Relaxed structures from a DFT study of Cl on O's site in amorphous In-Ga oxide (In:Ga = 1:1)

They can include metastable forms and reference structures, such as a clean host or a free molecule. Learned potentials proposed many of the starting structures, and made any amorphous part.

A periodic cell (ClGa36In36O107, charge +1), relaxed in r2SCAN:
180
Lattice="13.2056 0 0 0 13.2056 0 0 0 13.2056" pbc="T T T"
O 12.202 3.396 0.033
Ga 1.851 6.427 0.139
In 10.46 4.644 0.494
O 6.392 8.428 0.55
Ga 12.556 8.777 0.601
In 0.99 3.275 0.65
O 7.1 3.27 0.762
Ga 5.822 4.549 0.848
O 4.356 3.295 0.87
O 9.091 6.386 0.879
O 2.996 7.557 1.029
In 6.598 12.781 0.998
O 9.652 2.579 1.11
Ga 2.463 9.315 1.057
O 1.551 5.146 1.435
O 11.855 11.079 1.431
O 1.721 11.878 1.452
O 4.574 0.124 1.553
Ga 7.521 9.468 1.626
In 11.324 1.499 1.666
O 0.709 9.389 1.694
O 7.803 11.283 1.736
O 2.134 1.844 1.844
O 9.333 9.21 1.827
Ga 3.974 1.855 2.002
O 5.476 5.855 2.056
Ga 10.001 7.476 2.082
In 4.915 7.924 2.061
O 11.777 7.997 2.081
O 3.827 9.884 2.139
O 12.907 2.717 2.446
In 9.827 11.225 2.37
In 8.103 2.527 2.533
O 10.746 5.196 2.472
Ga 0.215 11.512 2.451
O 10.151 0.096 2.686
In 3.646 11.836 2.677
O 7.011 0.802 2.766
O 12.903 0.063 2.962
O 6.551 8.918 3.088
Ga 0.899 1.45 3.157
In 2.309 5.835 3.334
O 7.171 4.231 3.354
Ga 12.986 8.644 3.403
In 12.075 4.238 3.714
O 3.858 7.235 3.734
O 4.455 1.858 3.803
Ga 5.633 5.215 3.813
O 9.314 7.175 3.773
O 3.859 4.521 3.942
In 8.958 5.138 3.923
O 0.888 7.318 3.902
O 9.608 3.091 3.983
O 0.227 10.463 4.013
Ga 5.879 0.718 4.214
O 2.259 12.308 4.177
O 4.999 12.271 4.417
In 11.251 0.014 4.467
O 10.394 11.139 4.517
O 0.816 4.685 4.562
Ga 7.101 8.348 4.709
O 1.638 1.788 4.78
O 6.533 6.582 4.791
O 11.778 8.69 4.91
O 11.996 2.447 5.026
Ga 3.989 3.186 5.23
O 11.492 5.701 5.196
O 7.573 11.683 5.202
Ga 10.211 7.722 5.312
Ga 2.719 0.417 5.424
Ga 1.584 11.015 5.443
O 8.655 8.919 5.517
Ga 10.196 2.476 5.596
In 3.981 8.046 5.58
Ga 12.021 10.477 5.641
Ga 5.808 11.111 5.646
O 9.685 0.699 5.712
O 5.66 3.925 5.736
In 0.189 6.508 5.712
O 5.763 9.262 5.724
O 6.765 1.279 5.789
O 12.558 12.376 5.765
O 2.864 9.775 5.942
Ga 9.104 10.645 5.874
O 8.826 5.249 5.963
In 0.633 3.197 6.066
Ga 8.074 13.203 6.223
O 3.824 1.546 6.329
O 2.268 6.874 6.36
O 2.877 3.88 6.731
In 6.913 5.734 6.691
O 0.37 10.332 6.75
O 2.159 12.443 6.774
Ga 6.407 2.828 7.024
O 4.835 6.594 7.029
In 10.607 5.18 7.117
O 10.429 7.331 7.066
O 10.704 10.326 7.07
O 10.293 3.076 7.286
Ga 3.254 5.64 7.355
O 5.474 11.689 7.384
O 12.966 4.727 7.514
O 0.021 7.664 7.488
O 8.602 11.718 7.459
O 0.431 1.833 7.589
In 1.714 8.925 7.611
In 0.003 13.01 7.62
Ga 3.34 2.316 8.028
O 7.206 4.193 8.054
O 7.358 7.277 8.053
In 3.587 12.02 8.296
Cl 7.918 1.191 8.357
O 5.133 2.666 8.361
In 11.435 8.6 8.379
O 11.166 13.143 8.362
O 3.539 8.751 8.62
Ga 10.26 11.555 8.558
In 5.474 7.979 8.693
In 10.307 1.743 8.896
In 6.979 11.375 8.934
O 9.969 5.676 9.018
O 2.567 5.754 9.041
In 0.508 6.206 8.988
O 3.507 0.713 9.179
In 13.204 3.225 9.177
Ga 8.736 7.064 9.222
O 2.184 2.911 9.368
O 0.948 12.364 9.35
O 9.656 8.595 9.533
O 11.533 10.523 9.641
O 1.112 9.486 9.689
O 6.365 9.594 9.744
O 11.169 3.38 9.902
O 5.304 6.301 9.914
O 12.343 7.418 9.904
In 5.638 1.552 10.024
In 6.521 4.667 10.025
O 8.921 11.538 10.047
Ga 0.078 10.939 10.132
O 3.741 11.175 10.148
O 6.142 12.766 10.194
O 13.015 1.543 10.443
In 1.766 0.976 10.475
Ga 2.478 4.455 10.542
O 0.573 4.774 10.516
Ga 10.11 4.88 10.634
In 2.974 9.32 10.615
O 7.096 2.851 10.727
O 8.174 6.019 10.756
O 9.824 1.101 10.919
O 4.341 3.944 10.922
In 9.887 9.755 11.227
Ga 9.025 12.749 11.492
Ga 4.549 6.434 11.579
Ga 12.128 7.196 11.65
O 4.492 8.299 11.612
In 4.507 12.455 11.599
In 11.522 2.165 11.728
O 2.809 5.891 11.879
In 6.172 9.575 11.865
O 4.892 1.288 11.968
O 9.621 3.724 11.98
O 10.991 5.851 11.966
O 8.175 8.938 12.041
O 13.185 11.376 11.991
O 2.511 13.058 12.042
O 2.107 2.875 12.119
Ga 3.947 2.804 12.318
In 8.154 2.376 12.427
O 11.444 8.824 12.361
O 10.077 11.526 12.434
O 5.977 5.691 12.564
In 7.765 6.954 12.629
O 2.421 10.066 12.579
O 7.881 0.326 12.718
Ga 1.628 11.714 12.821
O 0.327 7.368 12.877
O 5.673 11.332 12.871
Ga 11.744 11.982 12.99
O 11.938 0.569 13.141

A periodic cell (ClGa36In36O107, charge +1), relaxed in HSE06:
180
Lattice="13.2056 0 0 0 13.2056 0 0 0 13.2056" pbc="T T T"
O 12.216 3.396 0.029
Ga 1.878 6.425 0.147
In 10.481 4.645 0.494
O 6.395 8.456 0.553
Ga 12.573 8.723 0.596
In 0.995 3.299 0.659
O 7.13 3.331 0.757
O 4.394 3.275 0.862
Ga 5.818 4.572 0.852
O 9.129 6.412 0.865
O 3.019 7.591 0.981
Ga 2.463 9.337 1.04
In 6.602 12.796 0.976
O 9.649 2.581 1.123
O 11.838 11.101 1.447
O 1.714 11.865 1.447
O 1.583 5.156 1.453
O 4.581 0.122 1.564
Ga 7.503 9.495 1.643
In 11.31 1.496 1.665
O 0.707 9.37 1.681
O 7.798 11.306 1.736
O 2.138 1.864 1.85
O 9.311 9.235 1.856
Ga 3.977 1.854 2.001
O 5.456 5.862 2.074
Ga 9.986 7.51 2.087
In 4.902 7.93 2.06
O 11.765 8.001 2.08
O 3.834 9.907 2.107
O 12.895 2.7 2.435
In 9.819 11.24 2.391
Ga 0.208 11.503 2.45
In 8.097 2.565 2.532
O 10.751 5.141 2.479
O 10.174 0.095 2.701
O 7.006 0.842 2.736
In 3.652 11.837 2.678
O 12.919 0.049 2.976
Ga 0.895 1.448 3.145
O 6.541 8.905 3.086
O 7.204 4.279 3.35
In 2.301 5.831 3.373
Ga 12.974 8.632 3.411
In 12.086 4.211 3.718
O 3.795 7.289 3.714
O 4.473 1.883 3.793
Ga 5.653 5.217 3.822
O 9.346 7.162 3.781
O 0.827 7.27 3.913
O 9.573 3.083 4.017
O 3.873 4.554 3.985
In 9.001 5.134 3.952
O 0.236 10.446 4.005
Ga 5.887 0.729 4.195
O 2.288 12.277 4.194
O 5.032 12.272 4.382
In 11.267 0.013 4.471
O 10.386 11.145 4.522
O 0.818 4.646 4.566
Ga 7.065 8.357 4.72
O 1.607 1.762 4.781
O 6.488 6.601 4.82
O 11.748 8.708 4.897
O 11.99 2.412 5.013
Ga 4.008 3.185 5.239
O 11.504 5.613 5.226
O 7.585 11.681 5.202
Ga 10.181 7.768 5.323
Ga 2.684 0.407 5.437
Ga 1.585 10.988 5.444
O 8.629 8.929 5.513
Ga 10.202 2.457 5.6
In 3.966 8.026 5.582
Ga 12.013 10.472 5.649
Ga 5.818 11.12 5.622
O 9.696 0.686 5.713
O 5.683 3.91 5.735
In 0.18 6.46 5.734
O 5.731 9.277 5.701
O 6.77 1.268 5.783
O 12.547 12.361 5.771
Ga 9.103 10.652 5.878
O 8.798 5.285 5.976
O 2.841 9.736 5.96
In 0.616 3.173 6.069
Ga 8.081 -0.001 6.215
O 3.804 1.537 6.312
O 2.265 6.827 6.336
O 2.905 3.864 6.745
In 6.894 5.75 6.711
O 0.362 10.315 6.74
O 2.157 12.419 6.78
Ga 6.416 2.825 7.029
O 4.824 6.606 7.045
In 10.569 5.179 7.118
O 10.458 7.325 7.051
O 10.688 10.317 7.074
O 10.293 3.077 7.281
Ga 3.252 5.629 7.356
O 5.492 11.68 7.363
O 13.002 4.709 7.52
O 0.035 7.649 7.486
O 8.596 11.726 7.461
O 0.408 1.825 7.593
In 1.701 8.928 7.625
In 13.191 13.007 7.612
Ga 3.347 2.31 8.025
O 7.16 4.211 8.07
O 7.344 7.277 8.086
Cl 7.937 1.218 8.348
O 5.146 2.602 8.349
In 3.635 12.04 8.259
In 11.435 8.577 8.388
O 11.158 13.139 8.36
O 3.517 8.721 8.635
Ga 10.253 11.552 8.56
In 5.458 7.981 8.718
In 10.323 1.742 8.891
In 6.983 11.381 8.928
O 2.573 5.738 9.041
O 9.942 5.66 9.024
In 0.529 6.19 8.978
O 3.47 0.699 9.145
In 0.024 3.225 9.187
Ga 8.717 7.052 9.259
O 0.878 12.37 9.349
O 2.196 2.896 9.377
O 9.675 8.56 9.556
O 11.519 10.506 9.636
O 1.109 9.502 9.692
O 6.346 9.617 9.739
O 11.188 3.367 9.894
O 5.316 6.312 9.938
O 12.367 7.399 9.892
In 5.67 1.576 10.038
In 6.522 4.682 10.047
O 8.916 11.543 10.043
Ga 0.054 10.934 10.139
O 3.714 11.197 10.108
O 6.106 12.783 10.131
In 1.755 0.927 10.423
O 13.042 1.568 10.467
O 0.586 4.775 10.505
Ga 2.487 4.445 10.555
Ga 10.143 4.859 10.631
In 2.972 9.35 10.603
O 7.108 2.872 10.75
O 8.164 6.019 10.785
O 9.854 1.097 10.904
O 4.36 3.932 10.912
In 9.892 9.742 11.231
Ga 9.046 12.759 11.483
Ga 4.55 6.473 11.59
Ga 12.141 7.181 11.635
O 4.497 8.334 11.587
In 4.499 12.459 11.552
In 11.538 2.163 11.73
O 4.874 1.283 11.941
O 2.829 5.892 11.884
In 6.18 9.586 11.861
O 9.651 3.711 11.984
O 11.01 5.835 11.957
O 8.169 8.93 12.019
O 13.177 11.394 11.994
O 2.506 13.058 12.013
O 2.124 2.943 12.147
Ga 3.953 2.808 12.313
In 8.167 2.398 12.445
O 11.464 8.808 12.352
O 10.085 11.519 12.409
O 5.968 5.737 12.592
In 7.77 6.966 12.646
O 2.412 10.084 12.563
O 7.887 0.346 12.697
O 5.694 11.367 12.816
Ga 1.622 11.728 12.815
O 0.328 7.326 12.878
Ga 11.737 11.978 13.002
O 11.897 0.568 13.146

A periodic cell (ClGa36In36O107, charge -1), relaxed in r2SCAN:
180
Lattice="13.2056 0 0 0 13.2056 0 0 0 13.2056" pbc="T T T"
Ga 1.859 6.472 0.112
O 5.43 11.222 0.154
In 10.508 4.605 0.451
O 6.432 8.436 0.537
In 0.987 3.291 0.596
Ga 12.539 8.813 0.593
O 7.235 3.4 0.711
O 4.459 3.242 0.797
Ga 5.855 4.563 0.794
O 9.054 6.286 0.881
O 3.002 7.598 1.021
Ga 2.475 9.362 1.071
In 6.687 12.736 1.124
O 9.782 2.679 1.246
O 1.615 5.151 1.379
O 11.878 11.064 1.401
O 4.574 0.184 1.532
O 1.728 11.886 1.462
In 11.366 1.441 1.652
O 0.726 9.408 1.668
Ga 7.594 9.366 1.659
O 2.144 1.917 1.845
O 7.87 11.188 1.8
O 9.381 9.057 1.895
Ga 3.981 1.901 2.012
O 5.468 5.885 1.966
In 4.924 7.959 2.005
Ga 10.13 7.256 2.087
O 11.795 8.119 2.116
O 11.155 5.478 2.194
O 3.742 9.828 2.311
O 12.899 2.765 2.407
In 9.886 11.112 2.383
Ga 0.215 11.545 2.447
In 8.119 2.6 2.493
O 10.201 0.018 2.652
In 3.703 11.842 2.652
O 7.04 0.86 2.816
O 12.927 0.103 2.941
Ga 0.893 1.526 3.146
O 6.557 8.847 3.098
In 2.266 5.785 3.316
O 6.938 4.149 3.375
Ga 13.046 8.664 3.387
In 11.949 4.289 3.652
Ga 5.454 5.346 3.746
O 4.436 1.85 3.819
O 4.032 7.044 3.762
O 9.397 7.025 3.789
O 3.794 4.447 3.903
O 0.984 7.362 3.907
O 9.626 3.378 3.964
O 0.232 10.483 3.998
In 8.53 5.209 4.14
Ga 5.877 0.741 4.237
O 2.29 12.317 4.156
O 5.032 12.264 4.383
In 11.253 0.028 4.461
O 0.758 4.699 4.538
O 10.423 11.12 4.53
Ga 7.1 8.345 4.741
O 1.617 1.793 4.786
O 6.661 6.506 4.779
O 11.966 2.435 4.929
O 11.853 8.659 4.928
O 11.492 5.716 5.205
O 7.564 11.656 5.167
Ga 3.983 3.177 5.255
Ga 10.279 7.689 5.282
Ga 2.714 0.418 5.418
O 8.702 8.905 5.444
Ga 1.584 11.029 5.411
O 9.605 0.806 5.518
Ga 10.179 2.559 5.538
In 3.952 8.056 5.538
Ga 12.025 10.473 5.648
In 0.193 6.528 5.696
O 5.752 9.244 5.716
Ga 5.814 11.117 5.664
O 12.565 12.379 5.746
O 6.716 1.253 5.832
O 5.604 3.931 5.848
O 2.817 9.737 5.863
Ga 9.098 10.645 5.87
In 0.57 3.2 6.04
O 8.736 5.102 6.145
Ga 8.084 0.003 6.176
O 3.805 1.55 6.328
O 2.274 6.883 6.359
O 2.867 3.89 6.736
In 6.814 5.718 6.796
O 0.383 10.354 6.756
O 2.172 12.413 6.757
O 4.814 6.653 7.025
O 10.431 7.298 7.042
Ga 6.353 2.814 7.113
In 10.624 5.155 7.127
O 10.702 10.273 7.054
O 10.466 3.041 7.25
Ga 3.254 5.636 7.344
O 5.455 11.663 7.396
O 8.675 11.824 7.37
O 12.99 4.733 7.522
O 0.044 7.675 7.487
O 0.443 1.833 7.576
In 1.733 8.948 7.621
In 0.096 12.978 7.604
O 7.377 7.306 8.034
Ga 3.339 2.275 8.054
Cl 8.077 1.378 8.237
O 7.081 4.21 8.169
O 11.267 13.103 8.296
In 11.423 8.552 8.376
In 3.599 11.918 8.354
O 5.126 2.535 8.456
Ga 10.317 11.538 8.5
O 3.63 9.066 8.551
In 5.516 8.073 8.692
In 10.412 1.67 8.887
O 9.978 5.636 9.015
O 2.591 5.8 9.035
In 0.528 6.212 8.989
O 3.386 0.644 9.106
In 6.953 11.544 9.133
In 0.018 3.22 9.192
Ga 8.699 6.982 9.245
O 2.201 2.931 9.385
O 1.007 12.288 9.36
O 9.696 8.459 9.568
O 11.614 10.439 9.572
O 1.231 9.468 9.736
O 6.423 9.63 9.711
In 5.774 1.08 9.881
O 11.175 3.334 9.895
O 5.312 6.368 9.896
O 12.401 7.437 9.918
O 9.101 11.449 9.912
In 6.343 4.558 10.111
Ga 0.105 10.87 10.123
O 4.005 11.32 10.334
O 13.008 1.503 10.421
In 1.774 0.956 10.465
O 0.594 4.783 10.52
Ga 2.494 4.493 10.555
Ga 10.053 4.825 10.628
In 3.109 9.458 10.639
O 6.949 2.688 10.72
O 8.165 5.905 10.763
O 9.723 0.964 10.905
O 4.337 4.02 10.939
In 9.875 9.751 11.157
O 6.982 11.911 11.29
Ga 8.754 12.617 11.545
Ga 4.572 6.571 11.563
O 4.598 8.429 11.629
In 11.448 2.059 11.702
Ga 12.099 7.185 11.651
O 4.872 1.204 11.825
O 2.822 6.01 11.832
O 10.966 5.823 11.919
In 6.311 9.83 11.878
O 9.649 3.614 11.964
O 8.204 8.9 12.018
O 13.116 11.317 11.981
O 2.166 2.903 12.1
In 4.399 12.429 12.07
O 2.393 13.099 12.13
Ga 4.014 2.763 12.236
In 8.106 2.335 12.351
O 11.422 8.814 12.352
O 5.966 5.709 12.509
O 9.974 11.465 12.451
In 7.775 6.949 12.613
O 2.45 10.148 12.604
Ga 1.504 11.721 12.846
O 0.296 7.364 12.892
Ga 11.638 11.941 12.948
O 8.076 0.419 13.069
O 11.947 0.509 13.117
O 12.235 3.329 13.132

A periodic cell (ClGa36In36O107, charge -1), relaxed in HSE06:
180
Lattice="13.2056 0 0 0 13.2056 0 0 0 13.2056" pbc="T T T"
Ga 1.883 6.473 0.125
O 5.389 11.263 0.126
In 10.535 4.603 0.451
O 6.438 8.461 0.544
In 0.992 3.321 0.609
Ga 12.555 8.748 0.578
O 7.256 3.446 0.708
O 4.498 3.215 0.782
Ga 5.85 4.576 0.797
O 9.086 6.299 0.868
O 3.019 7.637 0.982
Ga 2.471 9.39 1.048
In 6.683 12.74 1.086
O 9.79 2.702 1.28
O 1.64 5.168 1.408
O 11.862 11.089 1.423
O 4.569 0.19 1.549
O 1.712 11.877 1.456
O 0.72 9.389 1.642
In 11.353 1.442 1.656
Ga 7.591 9.375 1.681
O 7.87 11.198 1.776
O 2.142 1.947 1.858
O 9.37 9.061 1.938
Ga 3.98 1.905 2.011
O 5.43 5.894 1.964
In 4.911 7.976 2.002
Ga 10.129 7.249 2.104
O 11.791 8.11 2.107
O 11.166 5.465 2.195
O 3.742 9.853 2.28
O 12.884 2.764 2.399
In 9.877 11.115 2.392
Ga 0.204 11.549 2.449
In 8.108 2.633 2.493
In 3.704 11.851 2.649
O 10.214 0.01 2.653
O 7.034 0.889 2.775
O 12.931 0.104 2.951
Ga 0.879 1.539 3.141
O 6.552 8.831 3.098
O 6.946 4.197 3.355
In 2.265 5.782 3.358
Ga 13.036 8.657 3.384
In 11.957 4.291 3.652
Ga 5.456 5.371 3.741
O 4.453 1.876 3.808
O 9.424 6.994 3.811
O 4.01 7.078 3.756
O 0.941 7.332 3.915
O 9.586 3.384 3.996
O 3.809 4.481 3.959
O 0.244 10.472 3.985
Ga 5.882 0.743 4.207
In 8.519 5.208 4.192
O 2.313 12.296 4.172
O 5.063 12.255 4.333
In 11.247 0.012 4.454
O 0.766 4.669 4.547
O 10.412 11.119 4.526
Ga 7.075 8.349 4.75
O 1.574 1.772 4.794
O 6.645 6.513 4.8
O 11.957 2.434 4.906
O 11.827 8.677 4.907
O 11.518 5.656 5.234
O 7.571 11.639 5.158
Ga 4.019 3.174 5.271
Ga 10.258 7.729 5.293
Ga 2.675 0.418 5.429
O 8.682 8.906 5.448
Ga 1.587 11.006 5.408
O 9.612 0.803 5.497
Ga 10.185 2.548 5.534
In 3.941 8.037 5.558
Ga 12.017 10.467 5.649
Ga 5.817 11.12 5.635
In 0.198 6.493 5.714
O 5.725 9.251 5.69
O 12.545 12.368 5.743
O 6.718 1.226 5.809
O 5.646 3.906 5.851
O 2.794 9.701 5.884
Ga 9.095 10.648 5.872
In 0.524 3.178 6.039
O 8.71 5.127 6.187
Ga 8.088 13.203 6.15
O 3.785 1.541 6.312
O 2.282 6.823 6.328
O 0.374 10.345 6.74
O 2.93 3.873 6.776
In 6.793 5.732 6.826
O 2.156 12.395 6.757
O 4.815 6.659 7.04
O 10.469 7.292 7.031
Ga 6.361 2.81 7.13
In 10.607 5.152 7.127
O 10.695 10.258 7.05
O 10.492 3.043 7.235
O 8.696 11.848 7.344
Ga 3.263 5.628 7.358
O 5.451 11.651 7.356
O 13.022 4.718 7.53
O 0.071 7.667 7.483
O 0.41 1.831 7.58
In 1.72 8.968 7.64
In 0.073 12.979 7.586
Ga 3.35 2.286 8.057
O 7.37 7.309 8.072
Cl 8.114 1.453 8.174
O 7.011 4.234 8.199
In 3.652 11.975 8.302
O 11.257 13.102 8.29
O 5.149 2.441 8.45
In 11.43 8.536 8.383
Ga 10.307 11.536 8.486
O 3.608 8.985 8.57
In 5.519 8.083 8.728
In 10.43 1.667 8.884
O 9.963 5.614 9.014
O 2.598 5.788 9.044
In 0.554 6.2 8.978
O 3.314 0.641 9.05
In 0.037 3.224 9.204
In 6.935 11.599 9.21
Ga 8.696 6.962 9.272
O 2.208 2.921 9.405
O 0.917 12.308 9.356
O 9.722 8.419 9.588
O 11.603 10.42 9.557
O 1.236 9.506 9.733
O 6.375 9.68 9.719
In 5.866 1.063 9.884
O 11.182 3.32 9.889
O 5.335 6.388 9.928
O 12.433 7.426 9.902
O 9.1 11.437 9.893
In 6.341 4.569 10.146
Ga 0.076 10.873 10.127
O 3.952 11.357 10.284
In 1.744 0.903 10.407
O 13.02 1.532 10.441
O 0.599 4.789 10.509
Ga 2.496 4.483 10.581
Ga 10.069 4.805 10.627
In 3.116 9.485 10.618
O 6.964 2.697 10.739
O 8.175 5.882 10.784
O 9.746 0.952 10.89
O 4.355 4.021 10.934
In 9.863 9.74 11.149
O 7.067 11.825 11.388
Ga 4.573 6.603 11.576
Ga 12.107 7.168 11.626
O 4.593 8.459 11.621
Ga 8.784 12.614 11.556
In 11.455 2.058 11.704
O 4.846 1.192 11.77
O 2.84 6.01 11.846
O 10.982 5.804 11.907
In 6.325 9.827 11.899
O 9.678 3.594 11.972
O 8.198 8.859 11.982
O 13.106 11.333 11.982
In 4.358 12.432 12.03
O 2.189 2.988 12.135
O 2.365 13.116 12.108
Ga 4.023 2.759 12.22
O 11.442 8.797 12.335
In 8.114 2.359 12.367
O 9.995 11.447 12.429
O 5.967 5.74 12.529
In 7.787 6.94 12.623
O 2.447 10.176 12.582
Ga 1.492 11.736 12.841
O 0.298 7.319 12.883
Ga 11.638 11.938 12.964
O 8.076 0.446 13.057
O 11.904 0.512 13.125
O 12.251 3.328 13.129
